Relaxed crystal structures

Sc3MoO6 (R-3), relaxed in r2SCAN+U+rVV10:
{"group": "R-3", "cell": {"a": 8.893, "c": 10.487}, "sites": [["Sc", "18f", 0.0403, 0.2659, 0.2083], ["Mo", "3a", 0, 0, 0], ["Mo", "3b", 0, 0, 0.5], ["O", "18f", 0.0207, 0.2178, 0.4004], ["O", "18f", 0.0273, 0.1875, 0.8673]]}

TlFeMo2O8 (Pnma), relaxed in r2SCAN+U+rVV10:
{"group": "Pnma", "cell": {"a": 14.528, "b": 5.698, "c": 8.579}, "sites": [["Tl", "4c", 0.124, 0.25, 0.0529], ["Fe", "4c", 0.3897, 0.25, 0.2013], ["Mo", "4c", 0.2187, 0.25, 0.5064], ["Mo", "4c", 0.4612, 0.25, 0.7934], ["O", "4c", 0.1371, 0.25, 0.3618], ["O", "4c", 0.327, 0.25, 0.4049], ["O", "4c", 0.3517, 0.25, 0.715], ["O", "4c", 0.4564, 0.25, 0.9982], ["O", "8d", 0.0226, 0.5004, 0.7796], ["O", "8d", 0.1974, 0.5103, 0.6167]]}

TlFeMo2O8 (P-3), relaxed in r2SCAN+U+rVV10:
{"group": "P-3", "cell": {"a": 5.432, "c": 7.434}, "sites": [["Fe", "1a", 0, 0, 0], ["Tl", "1b", 0, 0, 0.5], ["Mo", "2d", "1/3", "2/3", 0.231], ["O", "2d", "1/3", "2/3", 0.463], ["O", "6g", 0.0654, 0.3233, 0.158]]}

RbFeMo2O8 (P-3), relaxed in r2SCAN+U+rVV10:
{"group": "P-3", "cell": {"a": 5.447, "c": 7.528}, "sites": [["Fe", "1a", 0, 0, 0], ["Rb", "1b", 0, 0, 0.5], ["Mo", "2d", "1/3", "2/3", 0.2272], ["O", "2d", "1/3", "2/3", 0.4561], ["O", "6g", 0.0673, 0.3231, 0.1562]]}

Ca2TaMoO6 (P21/m), relaxed in r2SCAN+U+rVV10:
{"group": "P2_1/m", "cell": {"a": 5.473, "b": 7.832, "c": 5.672, "beta": 90.16}, "sites": [["Ca", "2e", 0.0107, 0.25, 0.5464], ["Ca", "2e", 0.489, 0.25, 0.0624], ["Ta", "2a", 0, 0, 0], ["Mo", "2d", 0.5, 0, 0.5], ["O", "2e", 0.61, 0.25, 0.4551], ["O", "2e", 0.9056, 0.25, 0.9668], ["O", "4f", 0.1871, 0.0512, 0.2876], ["O", "4f", 0.2921, 0.0496, 0.8106]]}

Ca2TaMoO6 (P21/c), relaxed in r2SCAN+U+rVV10:
{"group": "P2_1/n", "cell": {"a": 5.47, "b": 5.668, "c": 7.839, "beta": 89.69}, "sites": [["Ca", "4e", 0.9864, 0.0536, 0.2477], ["Mo", "2c", 0, 0.5, 0], ["Ta", "2b", 0.5, 0, 0], ["O", "4e", 0.1018, 0.4621, 0.2583], ["O", "4e", 0.6895, 0.2886, 0.0568], ["O", "4e", 0.2066, 0.1926, 0.9513]]}
